Relaxed point defects in Cs3GaO3 (C2/m)

Each is one defect in a periodic cell, named by the atoms that it adds and removes. Nearby atoms may have rearranged, and its site needn't be the most stable one. Unless it was free, the lattice is the bulk crystal's, which may come from another functional.

O in place of one Ga atom (Cs24Ga7O25, charge +1, atomic moments summing to 1.7 μB), loosely relaxed in r2SCAN:
56
Lattice="-5.8051 -6.0673 7.0192 -5.8051 6.0673 7.0192 -9.5699 -6.0673 -6.9923" pbc="T T T"
O -9.618 -5.997 -4.657
Cs -10.167 -3.122 -3.581
Cs -6.337 -3.163 -3.512
O -12.445 -6.583 -3.361
O -9.672 -6.015 -1.8
O -12.842 -1.558 -1.594
O -5.256 -1.517 -1.474
O -9.066 -4.858 -1.294
Cs -14.19 -6.075 -1.109
Cs -11.666 -8.565 0.002
Cs -11.627 -3.549 0.039
Cs -7.721 -2.396 -0.003
Cs -12.877 0.009 1.179
Cs -5.145 -0.013 1.272
O -2.504 -1.535 1.395
Cs -9.028 -6.058 1.485
O -6.394 -4.582 1.611
O -10.215 -1.523 1.647
O -14.036 -7.622 1.707
O -13.993 -4.519 1.691
Ga -1.868 0.08 2.161
Ga -9.587 0.029 2.445
Ga -13.413 -6.075 2.514
O -7.673 0.019 2.675
O -11.501 -6.104 2.787
Cs -4.606 -2.979 3.427
Cs -4.54 2.894 3.394
Cs -8.404 -3.064 3.482
Cs -12.209 -2.923 3.508
Cs -16.057 -2.783 3.457
O -9.746 0.066 4.388
O -13.613 -6.069 4.454
Ga -7.819 0.028 4.611
Ga -11.71 -6.07 4.705
O -18.669 -4.588 5.436
O -7.154 -1.479 5.438
O -7.126 1.522 5.44
O -11.057 -4.54 5.508
O -14.918 -1.116 5.739
Cs -16.127 -6.045 5.813
Cs -8.475 -6.035 5.782
Cs -12.157 -0.02 6.027
Cs -5.84 -3.628 6.869
Cs -9.657 2.424 6.934
Cs -5.823 3.651 6.854
Cs -13.516 -3.671 7.035
Cs -9.627 -2.425 6.958
Cs -7.112 0.043 8.33
O -8.314 -4.433 8.456
O -16.005 -4.506 8.625
O -12.193 -1.56 8.635
Ga -11.538 -0.036 9.469
O -9.628 -0.041 9.68
Cs -14.165 -2.942 10.508
O -11.69 -0.048 11.402
Ga -9.763 -0.038 11.607

O in place of one Ga atom (Cs24Ga7O25, charge -1), loosely relaxed in r2SCAN:
56
Lattice="-5.8051 -6.0673 7.0192 -5.8051 6.0673 7.0192 -9.5699 -6.0673 -6.9923" pbc="T T T"
O -9.751 -6.05 -5.013
Cs -10.208 -3.655 -3.484
Cs -6.401 -3.182 -3.533
O -12.394 -6.047 -3.242
O -12.834 -1.52 -1.57
O -5.284 -1.542 -1.549
O -9.763 -6.097 -1.231
Cs -14.193 -6.067 -1.127
O -8.963 -4.872 -1.087
Cs -11.622 -8.485 0.026
Cs -11.621 -3.657 0.009
Cs -7.75 -2.45 -0.036
Cs -12.904 -0.003 1.123
O -2.633 -1.57 1.201
Cs -5.195 -0.007 1.166
Cs -8.991 -6.062 1.551
O -10.2 -1.552 1.609
O -14.03 -7.638 1.721
O -14.012 -4.518 1.708
O -6.327 -4.524 1.656
Ga -2.068 0.017 2.043
Ga -9.595 -0.002 2.421
Ga -13.436 -6.078 2.511
O -11.524 -6.092 2.75
O -7.682 0.013 2.66
Cs -4.422 -2.84 3.41
Cs -4.431 2.84 3.405
Cs -8.322 -3.087 3.471
Cs -12.211 -2.905 3.478
Cs -16.012 -2.358 3.549
O -13.617 -6.068 4.447
O -9.76 -0.007 4.355
Ga -7.834 0.002 4.595
Ga -11.716 -6.074 4.664
O -18.638 -4.546 5.45
O -7.161 -1.497 5.414
O -7.168 1.5 5.424
O -11.08 -4.535 5.453
Cs -16.129 -6.062 5.748
Cs -8.458 -6.063 5.741
O -14.751 -1.237 5.968
Cs -12.157 -0.001 6.065
Cs -5.85 -3.64 6.894
Cs -9.654 -2.412 6.911
Cs -9.647 2.419 6.924
Cs -5.854 3.64 6.9
Cs -13.54 -3.634 6.997
O -8.446 -4.476 8.209
Cs -7.085 0 8.392
O -16.014 -4.521 8.631
O -12.137 -1.532 8.677
Ga -11.491 0.004 9.495
O -9.586 0.004 9.708
Cs -14.133 -2.977 10.488
O -11.663 0.003 11.418
Ga -9.749 0.001 11.633

O in place of one Ga atom (Cs24Ga7O25, charge -3), loosely relaxed in r2SCAN:
56
Lattice="-5.8051 -6.0673 7.0192 -5.8051 6.0673 7.0192 -9.5699 -6.0673 -6.9923" pbc="T T T"
O -9.623 -6.042 -4.946
Cs -10.456 -3.218 -3.354
Cs -6.409 -3.245 -3.394
O -4.948 -1.635 -1.625
Cs -13.763 -5.991 -1.065
O -10.318 -5.045 -1.126
O -9.249 -4.058 -0.823
Cs -11.342 -8.5 0.013
Cs -15.35 -9.697 0.069
Cs -7.609 -2.232 0.147
Cs -11.697 -3.291 0.35
O -2.408 -1.53 0.94
Cs -12.758 0.141 1.006
Cs -8.851 -6.116 1.139
Cs -4.939 -0.086 1.144
O -14.041 -7.805 1.809
O -14.123 -4.753 1.853
O -6.472 -4.483 1.876
O -10.348 -1.354 1.872
Ga -1.924 -0.023 2.02
Ga -13.373 -6.276 2.574
Ga -9.557 0.122 2.615
O -11.436 -6.222 2.677
O -7.624 -0.084 2.657
Cs -16.585 -3.023 3.366
Cs -4.547 2.823 3.439
Cs -8.754 -3.099 3.464
Cs -4.869 -2.774 3.607
O -2.941 -0.294 3.553
Cs -12.648 -3.197 3.759
O -13.383 -6.368 4.512
O -9.54 0.213 4.54
Ga -11.476 -6.206 4.61
Cs -14.136 -0.184 4.57
Ga -7.612 0.001 4.592
O -18.33 -7.51 5.237
O -6.787 1.473 5.324
O -10.875 -4.64 5.37
O -18.527 -4.476 5.361
O -7.083 -1.561 5.41
O -14.823 -2.638 5.539
Cs -8.243 -5.909 5.709
Cs -15.818 -5.776 5.796
Cs -9.847 -2.191 6.855
Cs -5.755 3.697 6.919
Cs -9.784 2.175 7.005
Cs -13.273 -3.739 7.35
Cs -6.987 -0.147 8.167
O -8.347 -4.44 8.277
O -15.946 -4.396 8.832
O -12.095 -1.518 8.796
Ga -11.487 0.046 9.544
O -9.55 0.181 9.575
Cs -14.23 -2.847 10.723
O -11.457 -0.084 11.474
Ga -9.55 0.06 11.513

O in place of one Ga atom (Cs24Ga7O25, charge -5), loosely relaxed in r2SCAN:
56
Lattice="-5.8051 -6.0673 7.0192 -5.8051 6.0673 7.0192 -9.5699 -6.0673 -6.9923" pbc="T T T"
O -9.755 -6.077 -5.074
Cs -6.761 -3.153 -3.372
Cs -10.452 -4.161 -2.936
O -5.044 -1.529 -1.721
O -12.741 -1.526 -1.621
O -8.34 -4.089 -1.336
Cs -13.975 -6.066 -1.217
O -11.328 -6.062 -0.833
Cs -15.371 -9.655 0.082
Cs -15.372 -2.47 0.056
Cs -7.562 -2.194 0.181
Cs -11.688 -8.502 0.304
Cs -11.684 -3.625 0.315
Cs -9.155 -6.069 0.806
O -2.549 -1.588 0.873
Cs -12.827 0.004 1.126
Cs -5.037 0.005 1.089
O -10.221 -1.493 1.719
O -14.172 -7.582 1.828
O -14.175 -4.535 1.827
O -6.31 -4.501 1.793
Ga -2.052 -0.002 1.773
Ga -9.563 0.01 2.537
Ga -13.441 -6.058 2.554
O -11.519 -6.058 2.652
O -7.631 0.019 2.702
O -3.196 -0.013 3.244
Cs -8.612 -3.196 3.416
Cs -4.529 -2.83 3.43
Cs -4.483 2.828 3.41
Cs -12.581 -2.896 3.64
Cs -16.281 -1.956 4.061
O -13.455 -6.057 4.507
O -9.672 -0.026 4.46
Ga -11.54 -6.058 4.556
Ga -7.739 -0.009 4.619
O -10.852 -4.517 5.295
O -18.565 -4.553 5.404
O -7.126 -1.568 5.378
O -7.148 1.541 5.412
Cs -8.325 -6.051 5.536
Cs -16.01 -6.071 5.744
O -14.17 -1.979 5.673
Cs -12.308 -0.002 5.867
Cs -9.72 -2.332 6.84
Cs -9.738 2.34 6.846
Cs -13.382 -3.872 7.195
O -8.352 -4.468 7.916
Cs -7.03 0.011 8.263
O -16.037 -4.541 8.776
O -12.1 -1.584 8.796
Ga -11.498 -0.01 9.522
O -9.553 -0.001 9.655
Cs -14.364 -2.867 10.455
O -11.55 -0.027 11.459
Ga -9.654 -0.008 11.589

O in place of one Ga atom (Cs24Ga7O25, charge -2, atomic moments summing to 0.9 μB), loosely relaxed in r2SCAN:
56
Lattice="-5.8051 -6.0673 7.0192 -5.8051 6.0673 7.0192 -9.5699 -6.0673 -6.9923" pbc="T T T"
O -9.574 -6.056 -5.018
O -12.296 -6.555 -3.367
Cs -6.418 -3.243 -3.373
Cs -10.47 -3.075 -3.403
O -4.974 -1.634 -1.569
O -10.385 -5.038 -1.176
Cs -13.754 -5.969 -1.082
O -9.317 -4.088 -0.919
Cs -15.348 -9.687 0.058
Cs -11.43 -8.517 0.062
Cs -7.641 -2.245 0.154
Cs -11.714 -3.254 0.338
O -2.437 -1.538 1.025
Cs -12.735 0.157 0.999
Cs -8.866 -6.123 1.117
Cs -4.933 -0.089 1.164
O -14.026 -7.776 1.788
O -14.065 -4.723 1.829
O -10.289 -1.368 1.83
O -6.506 -4.5 1.857
Ga -1.855 -0.024 2.041
Ga -13.347 -6.255 2.567
O -7.595 -0.045 2.646
Ga -9.533 0.116 2.6
O -11.409 -6.238 2.705
Cs -16.594 -3.061 3.354
Cs -4.592 2.873 3.448
Cs -8.732 -3.102 3.492
Cs -4.876 -2.8 3.591
Cs -12.575 -3.185 3.755
O -13.39 -6.34 4.506
Cs -14.208 -0.172 4.501
O -9.528 0.182 4.526
Ga -11.481 -6.209 4.638
Ga -7.595 0.009 4.583
O -18.346 -7.503 5.23
O -18.535 -4.471 5.345
O -6.782 1.484 5.328
O -10.875 -4.647 5.411
O -7.048 -1.546 5.402
O -14.824 -2.644 5.573
Cs -8.247 -5.92 5.745
Cs -15.831 -5.793 5.793
Cs -9.835 -2.167 6.875
Cs -5.754 3.71 6.915
Cs -9.836 2.13 6.994
Cs -13.275 -3.762 7.383
Cs -6.971 -0.093 8.129
O -8.352 -4.463 8.402
O -15.946 -4.401 8.829
O -12.128 -1.529 8.793
Ga -11.513 0.038 9.535
O -9.573 0.17 9.563
Cs -14.268 -2.845 10.738
O -11.478 -0.076 11.466
Ga -9.568 0.064 11.504

O in place of one Ga atom (Cs24Ga7O25, charge -4, atomic moments summing to 0.8 μB), relaxed in r2SCAN:
56
Lattice="-5.8051 -6.0673 7.0192 -5.8051 6.0673 7.0192 -9.5699 -6.0673 -6.9923" pbc="T T T"
O -9.736 -6.072 -5.041
Cs -6.767 -3.131 -3.36
Cs -10.4 -3.938 -3.087
O -5.043 -1.523 -1.727
O -12.746 -1.514 -1.605
O -8.453 -4.064 -1.281
Cs -14.065 -6.068 -1.114
O -11.253 -6.066 -1.14
Cs -11.608 -8.627 0.225
Cs -11.61 -3.506 0.234
Cs -7.542 -2.194 0.186
Cs -9.136 -6.069 0.753
O -2.586 -1.583 1.002
Cs -12.844 0.001 1.143
Cs -5.023 0.004 1.143
O -14.11 -4.534 1.746
O -10.256 -1.503 1.75
O -14.111 -7.585 1.751
O -6.345 -4.511 1.763
O -10.265 1.521 1.777
Ga -2.03 0.001 1.869
Ga -13.405 -6.059 2.503
O -11.481 -6.06 2.606
Ga -9.59 0.004 2.559
O -7.658 0.015 2.694
Cs -8.606 -3.209 3.442
O -3.07 -0.002 3.434
Cs -4.52 2.853 3.446
Cs -4.554 -2.856 3.463
Cs -12.594 -2.927 3.658
Cs -16.23 -2.148 3.923
O -13.445 -6.054 4.446
Ga -11.526 -6.058 4.529
O -9.671 -0.024 4.487
Ga -7.74 -0.008 4.615
O -10.848 -4.523 5.286
O -18.567 -4.557 5.419
O -7.095 -1.553 5.379
O -7.115 1.531 5.407
Cs -8.324 -6.056 5.614
Cs -15.995 -6.068 5.741
O -14.291 -2.015 5.746
Cs -12.348 -0.005 5.795
Cs -9.717 -2.323 6.872
Cs -9.732 2.33 6.87
Cs -5.831 -3.598 7.048
Cs -5.833 3.607 7.03
Cs -13.349 -3.882 7.202
O -8.388 -4.478 8.032
Cs -7.054 0.01 8.335
O -12.142 -1.564 8.769
Ga -11.519 -0.005 9.515
O -9.576 0.002 9.663
Cs -14.368 -2.86 10.471
O -11.569 -0.022 11.455
Ga -9.671 -0.004 11.595

Cs in place of one O atom (Cs25Ga8O23, charge +1), loosely relaxed in r2SCAN:
56
Lattice="-5.8051 -6.0673 7.0192 -5.8051 6.0673 7.0192 -9.5699 -6.0673 -6.9923" pbc="T T T"
Ga -11.394 -6.171 -4.557
Cs -5.983 -3.024 -3.255
Cs -11.286 -2.935 -2.854
O -11.595 -6.037 -2.633
Ga -9.692 -6.224 -2.37
O -8.912 -4.619 -1.869
O -13.12 -1.406 -1.494
O -5.172 -1.255 -1.426
Cs -14.07 -5.99 -1.169
Cs -7.689 -2.442 -0.053
Cs -11.566 -8.516 0.058
Cs -15.374 -2.488 0.191
Cs -11.514 -3.876 0.553
Cs -12.635 -0.257 1.028
Cs -5.087 0.213 1.127
Cs -8.865 -6.095 1.156
O -6.248 -4.529 1.387
O -2.668 -1.511 1.617
O -10.084 -1.43 1.553
O -14.072 -4.601 1.672
Cs -14.625 -10.033 2.286
Ga -9.498 0.126 2.364
Ga -13.517 -6.161 2.646
O -7.583 0.236 2.583
O -11.448 -6.033 2.75
O -15.325 -0.552 2.751
Cs -4.864 -2.738 3.158
Cs -8.816 -3.077 3.505
Cs -16.583 -3.245 3.564
Cs -12.905 -2.849 3.629
Cs -5.05 3.027 3.575
O -9.669 0.227 4.291
Ga -7.756 0.162 4.507
O -13.429 -5.576 4.584
Ga -11.546 -5.806 4.652
O -7.113 -1.367 5.286
O -18.759 -4.418 5.412
O -10.734 -4.32 5.398
O -7.073 1.657 5.357
O -14.97 -1.597 5.645
Cs -15.913 -5.973 5.788
Cs -12.137 -0.062 5.806
Cs -8.366 -6.233 5.864
Cs -6.141 -3.691 6.211
Cs -9.593 2.466 6.89
Cs -13.471 -3.609 7.014
Cs -9.587 -2.445 7.117
Cs -7.111 -0.009 8.145
O -7.908 -4.538 8.631
O -16.005 -4.446 8.558
O -12.105 -1.486 8.594
Ga -11.448 0.073 9.345
O -9.544 0.017 9.684
Cs -14.261 -2.836 10.392
O -11.737 0.19 11.241
Ga -9.831 0.122 11.595

Cs in place of one O atom (Cs25Ga8O23, charge +3), loosely relaxed in r2SCAN:
56
Lattice="-5.8051 -6.0673 7.0192 -5.8051 6.0673 7.0192 -9.5699 -6.0673 -6.9923" pbc="T T T"
O -11.466 -5.785 -2.749
Ga -9.858 -5.783 -1.865
O -5.103 -1.608 -1.745
O -9.091 -4.221 -1.631
O -12.91 -1.571 -1.546
Cs -14.004 -6 -1.157
Cs -15.385 -9.508 0.107
Cs -7.567 -2.543 0.116
Cs -11.532 -8.491 0.212
Cs -11.617 -3.546 0.176
Cs -5.264 -0.012 0.918
Cs -12.615 0.163 1.021
Cs -8.838 -6.1 1.452
O -14.074 -7.304 1.568
O -6.228 -4.502 1.614
O -10.115 -1.637 1.595
O -2.32 -1.603 1.835
O -14.16 -4.239 1.906
Ga -9.47 -0.11 2.399
Ga -13.44 -5.838 2.508
Ga -2.283 0.056 2.458
O -11.498 -5.857 2.612
O -7.554 -0.134 2.579
Cs -14.87 -1.766 2.852
Cs -16.829 -8.734 3.535
Cs -8.391 -3.199 3.516
Cs -4.95 -2.808 3.53
Cs -8.929 3.014 3.545
Cs -12.866 -9.03 3.552
Cs -17.092 -4.018 3.709
Cs -11.809 -2.909 3.655
O -9.629 -0.137 4.325
O -13.468 -6.081 4.427
Ga -11.549 -6.108 4.532
Ga -7.704 -0.063 4.499
O -7.093 1.485 5.274
O -10.808 -4.669 5.437
O -6.97 -1.531 5.353
O -18.982 -4.608 5.601
O -15.041 -1.294 5.67
Cs -8.298 -6.087 5.818
Cs -12.138 0.146 5.856
Cs -15.752 -6.317 5.985
Cs -5.855 3.521 6.582
Cs -9.616 -2.426 6.878
Cs -13.531 -3.528 6.957
Cs -9.598 2.522 7.066
Cs -7.083 -0.005 7.942
O -11.968 -1.431 8.355
O -15.925 -4.676 8.539
O -8.435 -4.534 8.583
Ga -11.374 0.003 9.36
O -9.483 0.102 9.772
Cs -10.932 -3.225 10.27
O -11.741 -0.252 11.237
Ga -9.887 -0.086 11.672

Cs in place of one O atom (Cs25Ga8O23, charge +2, atomic moments summing to 0.5 μB), relaxed in r2SCAN:
56
Lattice="-5.8051 -6.0673 7.0192 -5.8051 6.0673 7.0192 -9.5699 -6.0673 -6.9923" pbc="T T T"
Ga -11.374 -6.136 -4.566
O -9.485 -6.55 -4.285
Cs -5.945 -3.237 -3.198
Cs -11.353 -2.884 -2.918
O -11.579 -6.004 -2.644
Ga -9.677 -6.181 -2.378
O -8.907 -4.57 -1.876
O -13.111 -1.417 -1.458
O -5.143 -1.322 -1.458
Cs -14.084 -6.002 -1.252
Cs -7.681 -2.441 -0.043
Cs -11.541 -8.477 0.057
Cs -15.373 -2.483 0.203
Cs -11.47 -3.772 0.472
Cs -12.675 -0.2 1.052
Cs -8.857 -6.045 1.159
Cs -5.095 0.19 1.152
O -6.235 -4.543 1.4
O -14.06 -4.708 1.6
O -2.652 -1.486 1.625
O -10.122 -1.413 1.567
Cs -14.666 -9.924 2.346
Ga -9.511 0.143 2.367
Ga -13.366 -6.047 2.641
O -7.597 0.234 2.592
O -11.452 -6.113 2.719
Cs -4.874 -2.76 3.161
Cs -8.822 -3.048 3.536
Cs -16.631 -3.212 3.567
Cs -12.93 -2.81 3.637
Cs -5.111 3.029 3.6
O -9.697 0.282 4.289
O -13.45 -5.732 4.518
Ga -7.781 0.177 4.517
Ga -11.528 -5.888 4.66
O -7.16 -1.356 5.316
O -18.736 -4.432 5.408
O -10.815 -4.351 5.354
O -7.081 1.663 5.371
O -14.943 -1.574 5.613
Cs -15.96 -5.966 5.839
Cs -8.355 -6.237 5.885
Cs -12.113 -0.101 5.879
Cs -6.112 -3.706 6.173
Cs -9.575 2.452 6.903
Cs -13.46 -3.623 7.037
Cs -9.58 -2.49 7.142
Cs -7.122 -0.045 8.12
O -16.003 -4.428 8.545
O -7.877 -4.507 8.606
O -12.126 -1.495 8.605
Ga -11.445 0.056 9.359
O -9.535 -0.026 9.694
Cs -14.266 -2.8 10.387
O -11.723 0.159 11.26
Ga -9.817 0.103 11.605

Ga in place of one O atom (Cs24Ga9O23, charge +3), relaxed in r2SCAN:
56
Lattice="-5.8051 -6.0673 7.0192 -5.8051 6.0673 7.0192 -9.5699 -6.0673 -6.9923" pbc="T T T"
O -11.305 -7.491 -4.718
Cs -6.905 -3.095 -3.431
O -11.519 -5.265 -2.69
Ga -9.926 -5.759 -1.946
O -5.085 -1.584 -1.662
O -12.84 -1.533 -1.579
Cs -13.946 -6.067 -1.152
O -8.985 -4.526 -1.174
Cs -11.552 -8.589 0.149
Cs -11.6 -3.5 0.171
Cs -7.552 -2.512 0.155
Cs -5.251 0.002 0.961
Cs -12.73 0.082 1.042
Cs -8.854 -6.035 1.477
O -6.177 -4.565 1.496
O -14.062 -7.565 1.556
O -14.18 -4.525 1.719
O -10.251 -1.515 1.717
Ga -13.454 -6.062 2.452
Ga -9.561 0.019 2.474
O -7.627 0.004 2.533
O -11.519 -6.001 2.634
Ga -2.16 0.303 2.555
Ga -15.251 -1.275 2.96
Cs -5.001 2.896 3.41
Cs -16.664 -8.515 3.512
Cs -8.688 -3.07 3.545
Cs -4.97 -2.929 3.502
Cs -16.77 -4.045 3.578
Cs -12.358 -3.041 3.555
O -13.542 -6.227 4.385
O -9.593 0.053 4.406
Ga -7.657 0.012 4.463
Ga -11.618 -6.139 4.563
O -15.41 -1.471 4.897
O -6.974 -1.522 5.242
O -6.977 1.514 5.281
O -18.827 -4.56 5.5
O -10.991 -4.637 5.457
Cs -8.279 -6.066 5.745
Cs -12.146 -0.005 5.804
Cs -15.797 -6.231 6.119
Cs -5.716 3.483 6.827
Cs -9.695 -2.442 6.91
Cs -13.521 -3.531 7.05
Cs -5.799 -3.521 6.999
Cs -9.594 2.428 6.983
Cs -7.101 -0.077 7.817
O -12.037 -1.499 8.431
O -8.475 -4.53 8.466
O -16.005 -4.54 8.634
Ga -11.36 -0.03 9.338
O -9.452 0.013 9.698
Cs -14.599 -2.966 10.566
O -11.671 -0.116 11.24
Ga -9.791 -0.041 11.626

Ga in place of one O atom (Cs24Ga9O23, charge -1), loosely relaxed in r2SCAN:
56
Lattice="-5.8051 -6.0673 7.0192 -5.8051 6.0673 7.0192 -9.5699 -6.0673 -6.9923" pbc="T T T"
Cs -6.761 -3.235 -3.409
O -11.514 -6.082 -2.635
Ga -9.597 -5.942 -2.165
O -5.027 -1.607 -1.688
Cs -14.015 -6.101 -1.17
O -9.179 -4.412 -1.179
Cs -11.503 -8.451 0.136
Cs -11.583 -3.517 0.108
Cs -7.653 -2.437 0.084
Cs -12.528 0.221 0.902
Cs -5.235 0.075 1.021
Cs -8.959 -6.026 1.3
O -10.163 -1.469 1.546
O -14.076 -4.71 1.618
O -6.359 -4.54 1.585
O -14.126 -7.734 1.718
O -2.969 -1.446 1.77
Ga -9.489 0.004 2.423
Ga -2.022 0.08 2.357
Ga -13.409 -6.201 2.458
Ga -14.981 -0.542 2.53
O -11.493 -6.254 2.579
O -7.584 -0.104 2.684
Cs -16.687 -3.104 3.535
Cs -8.806 -3.148 3.529
Cs -12.658 -3.038 3.546
Cs -5.073 -2.833 3.485
Cs -4.861 2.915 3.451
Cs -16.431 -9.011 3.556
O -9.698 -0.022 4.349
O -13.435 -6.158 4.401
Ga -11.507 -6.163 4.512
Ga -7.78 -0.059 4.602
O -18.553 -7.531 5.305
O -10.802 -4.63 5.263
O -18.645 -4.467 5.325
O -7.168 -1.587 5.442
O -7.107 1.448 5.41
Cs -15.876 -6.046 5.701
O -14.949 -1.439 5.815
Cs -8.265 -6.118 5.949
Cs -12.214 -0.031 5.887
Cs -5.691 3.468 6.863
Cs -5.8 -3.601 6.994
Cs -9.663 -2.454 6.999
Cs -13.513 -3.511 7.076
Cs -9.633 2.433 7.099
Cs -7.075 -0.046 8.143
O -15.839 -4.496 8.629
O -12.133 -1.518 8.61
O -8.659 -4.437 8.732
Ga -11.493 0.015 9.421
O -9.574 0.07 9.586
Cs -14.474 -2.928 10.602
O -11.623 0.003 11.349
Ga -9.695 0.053 11.518

Ga in place of one O atom (Cs24Ga9O23, charge -3), relaxed in r2SCAN:
56
Lattice="-5.8051 -6.0673 7.0192 -5.8051 6.0673 7.0192 -9.5699 -6.0673 -6.9923" pbc="T T T"
Ga -9.154 -6.068 -4.601
Ga -11.64 -6.07 -4.435
Cs -6.659 -3.25 -3.593
O -11.761 -6.086 -2.338
Ga -9.733 -6.075 -2.232
O -4.948 -1.531 -1.727
O -9.198 -4.538 -1.176
Cs -14.195 -6.062 -1.063
Cs -11.58 -8.474 -0.06
Cs -11.578 -3.647 -0.056
Cs -15.207 -9.654 -0.046
Cs -15.21 -2.481 -0.04
Cs -7.703 -2.496 -0.016
Cs -12.331 0.018 0.74
Cs -5.284 -0.001 1.067
Cs -9.024 -6.067 1.26
O -6.432 -4.529 1.607
O -9.981 -1.552 1.574
O -14.097 -7.581 1.737
O -14.093 -4.554 1.729
O -3.027 -1.523 1.841
O -3.033 1.52 1.853
Ga -9.436 -0.006 2.426
Ga -13.385 -6.066 2.504
O -11.473 -6.072 2.578
O -7.549 -0.015 2.82
Cs -16.365 -9.097 3.431
Cs -16.366 -3.051 3.437
Cs -12.469 -2.814 3.428
Cs -4.906 -2.844 3.506
Cs -4.914 2.851 3.507
Cs -8.623 -3.199 3.564
O -9.781 -0.007 4.34
O -13.345 -6.058 4.451
Ga -11.429 -6.067 4.515
Ga -7.884 -0.005 4.716
O -18.581 -7.601 5.205
O -18.568 -4.532 5.197
O -10.739 -4.539 5.285
Cs -15.829 -6.081 5.448
O -7.266 -1.527 5.561
O -7.267 1.519 5.553
O -14.997 -1.54 5.847
Cs -12.344 -0.002 5.849
Cs -8.223 -6.071 6.133
Cs -13.511 -3.579 7.002
Cs -9.705 -2.456 7.067
Cs -9.705 2.449 7.069
Cs -7.15 -0.003 8.242
O -15.775 -4.518 8.603
O -12.243 -1.536 8.633
Ga -11.584 0.002 9.415
O -9.671 -0.004 9.504
Cs -14.432 -2.87 10.589
O -11.646 0.01 11.347
Ga -9.701 0.002 11.441

Ga in place of one O atom (Cs24Ga9O23, charge +2, atomic moments summing to 0.6 μB), relaxed in r2SCAN:
56
Lattice="-5.8051 -6.0673 7.0192 -5.8051 6.0673 7.0192 -9.5699 -6.0673 -6.9923" pbc="T T T"
Ga -11.441 -6.256 -4.618
O -9.515 -6.318 -4.369
Cs -10.715 -3.186 -3.51
Cs -6.282 -4.106 -3.398
O -11.606 -6.164 -2.689
Ga -9.675 -6.199 -2.43
O -12.83 -1.546 -1.715
O -8.97 -4.696 -1.638
Cs -14.174 -6.005 -1.324
Cs -11.536 -8.621 -0.124
Cs -11.47 -3.546 -0.079
Cs -7.78 -2.662 0.029
Cs -12.981 -0.126 0.895
Cs -9.166 -6.135 1.212
O -14.085 -4.369 1.213
Cs -5.222 -0.033 1.222
O -10.148 -1.556 1.544
O -2.599 -1.681 1.554
O -6.48 -4.559 1.692
Ga -13.166 -5.492 2.227
Ga -9.519 -0.055 2.391
O -11.368 -5.118 2.651
O -7.637 -0.004 2.769
Cs -16.081 -3.233 3.452
Cs -8.546 -3.21 3.522
Cs -4.627 -2.932 3.465
Cs -12.236 -2.402 3.52
Cs -4.819 2.956 3.464
Ga -13.546 -7.354 3.867
O -13.57 -5.368 4.201
O -9.844 -0.058 4.329
Ga -11.619 -5.561 4.478
O -11.779 -7.417 4.709
Ga -7.925 -0.049 4.677
O -18.614 -4.575 5.41
O -14.882 -1.622 5.506
O -7.214 -1.526 5.542
O -7.337 1.478 5.533
O -10.825 -4.475 5.634
Cs -8.445 -6.18 5.859
Cs -16.057 -6.094 5.887
Cs -12.235 -0.214 6.282
Cs -5.918 -3.759 6.814
Cs -5.949 3.639 6.851
Cs -13.531 -3.636 6.977
Cs -9.715 2.348 7.033
Cs -9.564 -2.482 7.118
Cs -7.123 -0.021 8.222
O -8.278 -4.746 8.494
O -15.965 -4.6 8.567
O -12.329 -1.536 8.855
Ga -11.64 0.02 9.582
O -9.7 0.027 9.622
Cs -14.339 -3.005 10.473
Ga -9.723 0.001 11.548
O -11.666 0.082 11.512

Ga in place of one O atom (Cs24Ga9O23, charge -2, atomic moments summing to 0.3 μB), loosely relaxed in r2SCAN:
56
Lattice="-5.8051 -6.0673 7.0192 -5.8051 6.0673 7.0192 -9.5699 -6.0673 -6.9923" pbc="T T T"
Ga -9.172 -6.072 -4.591
Ga -11.673 -6.072 -4.436
Cs -6.68 -3.227 -3.572
O -11.744 -6.085 -2.369
Ga -9.736 -6.071 -2.207
O -4.936 -1.533 -1.763
O -9.207 -4.527 -1.202
Cs -14.179 -6.063 -1.054
Cs -15.195 -9.653 -0.057
Cs -15.194 -2.491 -0.057
Cs -11.584 -8.473 -0.005
Cs -11.579 -3.651 -0.001
Cs -7.715 -2.497 -0.015
Cs -12.308 0.02 0.724
Cs -5.284 0.001 1.028
Cs -9.006 -6.067 1.257
O -6.424 -4.532 1.61
O -9.991 -1.542 1.59
O -14.135 -7.58 1.763
O -14.131 -4.553 1.756
O -3.025 -1.525 1.857
O -3.028 1.519 1.869
Ga -9.431 -0.003 2.447
Ga -13.394 -6.065 2.507
O -11.484 -6.071 2.553
O -7.539 -0.01 2.812
Cs -12.49 -2.841 3.448
Cs -16.413 -9.138 3.451
Cs -16.416 -3.011 3.458
Cs -4.938 -2.848 3.509
Cs -4.941 2.855 3.511
Cs -8.618 -3.185 3.571
O -9.753 -0.005 4.364
O -13.341 -6.06 4.451
Ga -11.425 -6.067 4.495
Ga -7.853 -0.006 4.71
O -18.544 -7.601 5.184
O -18.533 -4.534 5.175
O -10.731 -4.537 5.251
Cs -15.856 -6.079 5.371
O -7.24 -1.525 5.564
O -7.238 1.515 5.557
O -15.006 -1.545 5.819
Cs -12.333 -0.002 5.86
Cs -8.216 -6.07 6.118
Cs -13.525 -3.575 7.004
Cs -9.711 -2.449 7.061
Cs -9.71 2.441 7.061
Cs -7.136 -0.004 8.241
O -15.787 -4.521 8.622
O -12.234 -1.535 8.635
Ga -11.57 0.001 9.414
O -9.656 -0.005 9.505
Cs -14.424 -2.881 10.595
O -11.628 0.007 11.354
Ga -9.691 0 11.436
